Relaxed structures: I4/mcm BaTe2(101) on P-421m BaSe3(001)

4 cells of BaTe2(101) on 3 of BaSe3(001), with [010] along [100]; the film is strained by +1.4% and −4.5% in the plane and +1.0% along its normal. The learned potential PET-MAD placed the film on the substrate, for up to three pairs of terminations. DFT then relaxed up to 6 Å on each side of the interface, with the rest of the substrate held and the rest of the film rigid, and the same atoms of each slab alone.

The interface (68 Ba, 108 Se and 64 Te atoms), relaxed in r2SCAN+rVV10:
240
Lattice="7.3075 0 0 0 21.9226 0 0 0 61.44" pbc="T T F"
Se 5.935 2.296 6.639
Se 1.35 5.029 6.648
Se 5.935 9.604 6.639
Se 1.35 12.337 6.648
Se 5.935 16.912 6.639
Se 1.35 19.644 6.648
Se 7.296 3.659 8.028
Se 7.296 10.967 8.028
Se 7.296 18.274 8.028
Ba 7.306 0.019 8.563
Ba 3.65 3.667 8.56
Ba 7.306 7.326 8.563
Ba 3.65 10.975 8.56
Ba 7.306 14.634 8.563
Ba 3.65 18.282 8.56
Se 3.659 0.01 9.413
Se 3.659 7.317 9.413
Se 3.659 14.625 9.413
Se 2.22 1.436 10.649
Se 5.088 5.876 10.641
Se 2.22 8.744 10.649
Se 5.088 13.183 10.641
Se 2.22 16.051 10.649
Se 5.088 20.491 10.641
Se 5.886 2.237 10.815
Se 1.414 5.074 10.812
Se 5.886 9.545 10.815
Se 1.414 12.381 10.812
Se 5.886 16.852 10.815
Se 1.414 19.689 10.812
Se 0 3.654 12.117
Se 0 10.961 12.117
Se 0 18.269 12.117
Ba 0 0 12.841
Ba 3.654 3.654 12.841
Ba 0 7.308 12.841
Ba 3.654 10.961 12.841
Ba 0 14.615 12.841
Ba 3.654 18.269 12.841
Se 3.654 0 13.565
Se 3.654 7.308 13.565
Se 3.654 14.615 13.565
Se 2.256 1.397 14.897
Se 5.051 5.91 14.897
Se 2.256 8.705 14.897
Se 5.051 13.218 14.897
Se 2.256 16.012 14.897
Se 5.051 20.525 14.897
Se 5.91 2.256 15.013
Se 1.397 5.051 15.013
Se 5.91 9.564 15.013
Se 1.397 12.359 15.013
Se 5.91 16.871 15.013
Se 1.397 19.666 15.013
Se 0 3.654 16.345
Se 0 10.961 16.345
Se 0 18.269 16.345
Ba 0 0 17.07
Ba 3.654 3.654 17.07
Ba 0 7.308 17.07
Ba 3.654 10.961 17.07
Ba 0 14.615 17.07
Ba 3.654 18.269 17.07
Se 3.654 0 17.794
Se 3.654 7.308 17.794
Se 3.654 14.615 17.794
Se 2.256 1.397 19.126
Se 5.051 5.91 19.126
Se 2.256 8.705 19.126
Se 5.051 13.218 19.126
Se 2.256 16.012 19.126
Se 5.051 20.525 19.126
Se 5.91 2.256 19.242
Se 1.397 5.051 19.242
Se 5.91 9.564 19.242
Se 1.397 12.359 19.242
Se 5.91 16.871 19.242
Se 1.397 19.666 19.242
Se 0 3.654 20.574
Se 0 10.961 20.574
Se 0 18.269 20.574
Ba 0 0 21.298
Ba 3.654 3.654 21.298
Ba 0 7.308 21.298
Ba 3.654 10.961 21.298
Ba 0 14.615 21.298
Ba 3.654 18.269 21.298
Se 3.654 0 22.023
Se 3.654 7.308 22.023
Se 3.654 14.615 22.023
Se 2.256 1.397 23.354
Se 5.051 5.91 23.354
Se 2.256 8.705 23.354
Se 5.051 13.218 23.354
Se 2.256 16.012 23.354
Se 5.051 20.525 23.354
Se 5.91 2.256 23.471
Se 1.397 5.051 23.471
Se 5.91 9.564 23.471
Se 1.397 12.359 23.471
Se 5.91 16.871 23.471
Se 1.397 19.666 23.471
Se 0 3.654 24.802
Se 0 10.961 24.802
Se 0 18.269 24.802
Ba 0 0 25.527
Ba 3.654 3.654 25.527
Ba 0 7.308 25.527
Ba 3.654 10.961 25.527
Ba 0 14.615 25.527
Ba 3.654 18.269 25.527
Se 3.638 7.29 26.213
Se 3.688 14.579 26.207
Se 3.675 0.019 26.277
Se 5.108 5.861 27.426
Se 2.181 15.982 27.395
Se 2.241 1.449 27.531
Se 2.285 8.696 27.608
Se 5.842 9.551 27.58
Se 5.053 13.214 27.623
Se 1.446 12.365 27.682
Se 5.069 20.582 27.655
Se 1.393 5.132 27.801
Se 5.954 16.828 27.811
Se 1.489 19.65 27.906
Se 5.869 2.287 28.149
Se 7.234 10.979 28.853
Se 0.067 3.775 29.24
Se 7.306 18.266 29.165
Ba 7.209 7.44 29.63
Ba 3.497 17.663 29.822
Ba 3.713 4.144 29.928
Ba 3.658 11.023 29.855
Ba 0.03 14.56 29.869
Ba 0.167 21.917 29.937
Se 3.769 7.481 30.349
Se 3.478 14.454 30.69
Se 3.093 1.107 31.221
Se 1.756 9.238 31.696
Se 5.962 12.341 31.894
Se 5.16 6.49 32.036
Se 4.092 19.883 31.986
Se 1.96 15.554 32.235
Se 1.279 2.088 32.414
Te 5.609 17.844 32.529
Te 0.82 11.393 32.913
Te 0.073 0.078 33.843
Te 3.422 5.363 33.869
Ba 1.488 18.643 33.873
Ba 4.063 13.793 33.997
Ba 4.304 1.989 34.119
Ba 0.708 7.896 34.387
Te 6.666 4.615 34.871
Te 6.893 15.927 34.883
Te 3.353 10.392 35.052
Te 3.401 20.974 35.508
Te 1.829 3.936 36.075
Te 5.987 20.187 36.178
Te 1.759 14.934 36.395
Te 5.518 9.37 36.461
Ba 0.78 11.645 37.095
Ba 0.828 0.692 37.195
Ba 4.422 6.131 37.156
Ba 4.518 17.11 37.158
Te 5.239 2.821 37.529
Te 5.293 13.784 37.612
Te 1.675 19.286 37.588
Te 1.688 8.352 37.706
Te 3.396 1.695 39.321
Te 7.049 7.176 39.321
Te 3.396 12.656 39.321
Te 7.049 18.137 39.321
Ba 0.706 3.899 39.91
Ba 4.36 9.38 39.91
Ba 0.706 14.861 39.91
Ba 4.36 20.341 39.91
Te 7.043 0.635 40.556
Te 3.389 6.116 40.556
Te 7.043 11.597 40.556
Te 3.389 17.078 40.556
Te 5.389 4.979 42.123
Te 1.736 10.459 42.123
Te 5.389 15.94 42.123
Te 1.736 21.421 42.123
Ba 4.423 1.713 42.775
Ba 0.769 7.194 42.775
Ba 4.423 12.674 42.775
Ba 0.769 18.155 42.775
Te 1.73 3.913 43.366
Te 5.384 9.394 43.366
Te 1.73 14.875 43.366
Te 5.384 20.355 43.366
Te 7.049 2.859 44.985
Te 3.396 8.339 44.985
Te 7.049 13.82 44.985
Te 3.396 19.301 44.985
Ba 4.36 5.063 45.575
Ba 0.706 10.544 45.575
Ba 4.36 16.024 45.575
Ba 0.706 21.505 45.575
Te 3.389 1.8 46.221
Te 7.043 7.28 46.221
Te 3.389 12.761 46.221
Te 7.043 18.241 46.221
Te 5.389 0.662 47.787
Te 1.736 6.143 47.787
Te 5.389 11.623 47.787
Te 1.736 17.104 47.787
Ba 0.769 2.877 48.44
Ba 4.423 8.358 48.44
Ba 0.769 13.838 48.44
Ba 4.423 19.319 48.44
Te 5.384 5.077 49.031
Te 1.73 10.558 49.031
Te 5.384 16.038 49.031
Te 1.73 21.519 49.031
Te 3.433 3.957 50.675
Te 7.086 9.438 50.675
Te 3.433 14.918 50.675
Te 7.086 20.399 50.675
Ba 4.371 0.671 51.312
Ba 0.717 6.152 51.312
Ba 4.371 11.632 51.312
Ba 0.717 17.113 51.312
Te 7.093 2.833 51.767
Te 3.44 8.314 51.767
Te 7.093 13.795 51.767
Te 3.44 19.275 51.767
Te 1.947 2.009 53.642
Te 5.601 7.49 53.642
Te 1.947 12.971 53.642
Te 5.601 18.451 53.642
Ba 4.907 4.079 54.076
Ba 1.254 9.559 54.076
Ba 4.907 15.04 54.076
Ba 1.254 20.52 54.076
Te 4.284 0.617 54.806
Te 0.631 6.097 54.806
Te 4.284 11.578 54.806
Te 0.631 17.059 54.806

The strained slab of I4/mcm BaTe2(101) alone (32 Ba and 64 Te atoms), relaxed in r2SCAN+rVV10:
96
Lattice="7.3075 0 0 0 21.9226 0 0 0 34.56" pbc="T T F"
Te 4.513 6.143 6.635
Te 4.115 16.848 6.669
Te 1.514 11.204 6.867
Te 7.104 21.703 7.146
Te 3.527 9.032 7.217
Ba 1.125 18.361 7.307
Ba 0.106 8.075 7.48
Ba 4.397 2.626 7.615
Ba 3.979 13.539 7.564
Te 6.689 15.624 7.984
Te 2.981 21.247 8.02
Te 7.037 4.784 8.132
Te 5.528 20.466 9.054
Te 5.035 9.638 9.519
Te 1.896 3.78 9.688
Te 1.665 14.845 9.7
Ba 4.413 6.119 10.201
Ba 4.418 16.978 10.185
Ba 0.762 11.585 10.279
Ba 0.781 0.643 10.39
Te 1.621 19.253 10.73
Te 1.651 8.258 10.804
Te 5.372 2.823 10.91
Te 5.353 13.734 10.872
Te 3.39 1.661 12.485
Te 7.044 7.141 12.485
Te 3.39 12.622 12.485
Te 7.044 18.103 12.485
Ba 0.7 3.865 13.074
Ba 4.354 9.346 13.074
Ba 0.7 14.826 13.074
Ba 4.354 20.307 13.074
Te 7.037 0.601 13.721
Te 3.384 6.082 13.721
Te 7.037 11.563 13.721
Te 3.384 17.043 13.721
Te 5.383 4.944 15.287
Te 1.73 10.425 15.287
Te 5.383 15.906 15.287
Te 1.73 21.386 15.287
Ba 4.417 1.679 15.94
Ba 0.763 7.16 15.94
Ba 4.417 12.64 15.94
Ba 0.763 18.121 15.94
Te 1.725 3.879 16.531
Te 5.378 9.36 16.531
Te 1.725 14.84 16.531
Te 5.378 20.321 16.531
Te 7.044 2.825 18.149
Te 3.39 8.305 18.149
Te 7.044 13.786 18.149
Te 3.39 19.267 18.149
Ba 4.354 5.029 18.739
Ba 0.7 10.51 18.739
Ba 4.354 15.99 18.739
Ba 0.7 21.471 18.739
Te 3.384 1.765 19.385
Te 7.037 7.246 19.385
Te 3.384 12.727 19.385
Te 7.037 18.207 19.385
Te 5.383 0.628 20.951
Te 1.73 6.108 20.951
Te 5.383 11.589 20.951
Te 1.73 17.07 20.951
Ba 0.763 2.843 21.604
Ba 4.417 8.323 21.604
Ba 0.763 13.804 21.604
Ba 4.417 19.285 21.604
Te 5.378 5.043 22.195
Te 1.725 10.524 22.195
Te 5.378 16.004 22.195
Te 1.725 21.485 22.195
Te 3.427 3.923 23.839
Te 7.081 9.404 23.839
Te 3.427 14.884 23.839
Te 7.081 20.365 23.839
Ba 4.365 0.637 24.477
Ba 0.711 6.117 24.477
Ba 4.365 11.598 24.477
Ba 0.711 17.079 24.477
Te 7.088 2.799 24.932
Te 3.434 8.28 24.932
Te 7.088 13.76 24.932
Te 3.434 19.241 24.932
Te 1.941 1.975 26.806
Te 5.595 7.456 26.806
Te 1.941 12.937 26.806
Te 5.595 18.417 26.806
Ba 4.902 4.044 27.24
Ba 1.248 9.525 27.24
Ba 4.902 15.006 27.24
Ba 1.248 20.486 27.24
Te 4.279 0.582 27.971
Te 0.625 6.063 27.971
Te 4.279 11.544 27.971
Te 0.625 17.024 27.971
